Relaxed point defects in MgIn2O4 (Fd-3m)

Each is one defect in a periodic cell, named by the atoms that it adds and removes. Nearby atoms may have rearranged, and its site needn't be the most stable one. Unless it was free, the lattice is the bulk crystal's, which may come from another functional.

One O vacancy (In52Mg26O103, charge +1, atomic moments summing to 0.6 μB), relaxed in r2SCAN:
181
Lattice="13.4149 4.4716 0 4.4716 0 13.4149 0 -13.4149 4.4716" pbc="T T T"
Mg 10.054 1.118 1.117
In 2.235 -4.476 2.235
O 2.175 -2.285 2.172
O 11.124 -2.281 2.185
In 8.938 -2.232 2.234
In 6.705 0.002 2.235
O 13.464 0.042 2.181
O 4.488 0.101 2.19
In 13.403 2.209 2.245
O 4.416 -4.522 2.282
O 6.746 -2.174 2.281
O 8.885 -0.047 2.284
O 11.223 2.284 2.291
Mg 7.816 -5.583 3.346
Mg 3.345 -1.12 3.344
Mg 12.295 -1.123 3.357
O 6.756 -9 4.418
O 4.415 -6.655 4.419
O 13.333 -6.658 4.387
O 2.281 -4.524 4.416
O 11.236 -4.52 4.423
O 8.888 -2.179 4.416
O 6.753 -0.046 4.412
O 13.373 2.302 4.42
In 6.706 -11.176 4.47
In 8.945 -8.945 4.464
O 11.153 -8.889 4.521
O 8.977 -6.761 4.516
In 2.237 -6.706 4.468
In 11.143 -6.696 4.454
In 4.468 -4.465 4.467
In 13.419 -4.477 4.474
O 6.651 -4.415 4.518
O 4.515 -2.279 4.514
O 13.472 -2.299 4.525
In 6.703 -2.233 4.467
In 8.945 0.004 4.467
O 2.194 0.102 4.489
O 11.134 0.055 4.522
O 9 2.189 4.524
In 11.183 2.239 4.478
O 4.489 -11.219 4.567
O 2.193 -8.925 4.565
Mg 0.801 -12.61 5.269
Mg 5.608 -7.805 5.573
Mg 10.056 -3.348 5.584
Mg 5.606 1.109 5.606
Mg 14.532 1.118 5.587
O 8.983 -8.889 6.648
O 11.129 -6.764 6.643
O 4.521 -4.411 6.649
O 6.653 -2.281 6.649
O 8.995 0.054 6.649
O 6.668 -11.221 6.661
In 4.529 -11.143 6.738
In 11.148 -8.951 6.714
In 2.268 -8.885 6.737
O 2.191 -6.747 6.659
In 8.94 -6.701 6.704
In 6.707 -4.464 6.702
O 13.511 -4.452 6.661
O 2.283 -2.172 6.745
In 4.471 -2.231 6.699
In 13.413 -2.233 6.704
In 11.179 -0.001 6.705
O 11.131 2.186 6.654
O 4.441 -8.972 6.773
O 13.339 -9.015 6.755
O 6.759 -6.649 6.759
O 8.893 -4.519 6.753
O 11.238 -2.192 6.752
O 13.365 -0.053 6.752
O 4.411 -0.046 6.755
Mg 7.836 -10.054 7.835
Mg 3.362 -5.568 7.829
Mg 12.291 -5.591 7.816
Mg 7.83 -1.12 7.814
O 4.439 -11.106 8.909
O 2.303 -8.972 8.909
O 11.238 -8.985 8.891
In 13.42 -8.932 8.936
In 6.716 -6.692 8.945
O 8.898 -6.651 8.887
O 6.761 -4.514 8.886
In 8.947 -4.465 8.939
O 4.414 -2.179 8.887
In 11.181 -2.235 8.94
O 13.367 -2.187 8.882
O 11.229 -0.053 8.886
In 4.466 -0.002 8.942
In 13.411 0.001 8.936
In 15.64 2.235 8.931
In 2.268 -11.143 9.001
In 4.497 -8.911 8.967
O 6.666 -8.882 8.997
O 4.526 -6.742 8.999
O 13.511 -6.745 8.962
O 11.134 -4.42 8.99
O 8.998 -2.281 8.993
O 6.652 0.051 8.976
O 15.595 0.056 8.989
O 13.458 2.186 8.986
Mg 10.06 -7.82 10.061
Mg 5.588 -3.352 10.051
Mg 14.52 -3.333 10.077
Mg 10.063 1.118 10.054
O 4.527 -8.881 11.135
O 13.47 -8.882 11.114
O 6.658 -6.752 11.127
O 15.605 -6.748 11.138
O 8.997 -4.416 11.126
O 11.131 -2.285 11.125
In 6.717 -0.01 11.141
O 13.457 0.05 11.122
O 4.522 0.054 11.149
O 15.581 2.175 11.109
In 8.947 -11.175 11.179
O 6.762 -11.12 11.228
O 8.899 -8.99 11.233
In 6.719 -8.934 11.186
In 15.649 -8.939 11.176
In 4.477 -6.692 11.188
O 11.239 -6.655 11.22
In 13.413 -6.702 11.178
O 4.418 -4.507 11.232
In 11.18 -4.469 11.176
O 13.367 -4.524 11.228
O 6.764 -2.188 11.22
In 8.952 -2.234 11.176
O 15.705 -2.179 11.232
O 8.894 -0.043 11.236
In 15.643 -0.002 11.172
In 13.402 2.232 11.168
O 11.217 2.288 11.236
Mg 12.296 -10.055 12.29
Mg 3.356 -10.044 12.306
Mg 7.831 -5.59 12.294
Mg 12.292 -1.113 12.298
Mg 16.735 3.323 12.261
O 6.754 -0.075 13.332
In 6.709 -11.175 13.408
O 8.892 -11.129 13.363
O 6.757 -8.993 13.366
O 15.699 -8.993 13.36
In 8.946 -8.944 13.417
In 11.178 -6.705 13.411
O 13.363 -6.653 13.357
O 4.419 -6.647 13.366
In 4.463 -4.463 13.411
O 11.229 -4.522 13.359
In 13.414 -4.467 13.416
In 6.718 -2.266 13.399
O 8.894 -2.173 13.367
In 15.649 -2.226 13.417
In 8.937 0.009 13.417
O 15.699 -0.04 13.359
O 13.363 2.29 13.358
O 4.52 -11.233 13.452
O 11.132 -8.888 13.465
O 8.994 -6.759 13.464
O 6.651 -4.43 13.465
O 15.6 -4.41 13.47
O 4.524 -2.256 13.468
O 13.463 -2.281 13.465
O 11.116 0.061 13.47
Mg 5.588 -7.819 14.528
Mg 14.525 -7.823 14.525
Mg 10.061 -3.356 14.529
In 4.458 -11.168 15.614
O 6.646 -11.237 15.596
O 8.991 -8.894 15.601
In 11.177 -8.939 15.647
O 11.125 -6.758 15.596
In 8.944 -6.708 15.647
In 15.648 -4.458 15.65
O 13.464 -4.415 15.599
O 4.425 -8.991 15.707
O 13.365 -8.996 15.701
O 6.756 -6.664 15.709
O 15.692 -6.647 15.69
Mg 7.819 -10.065 16.759
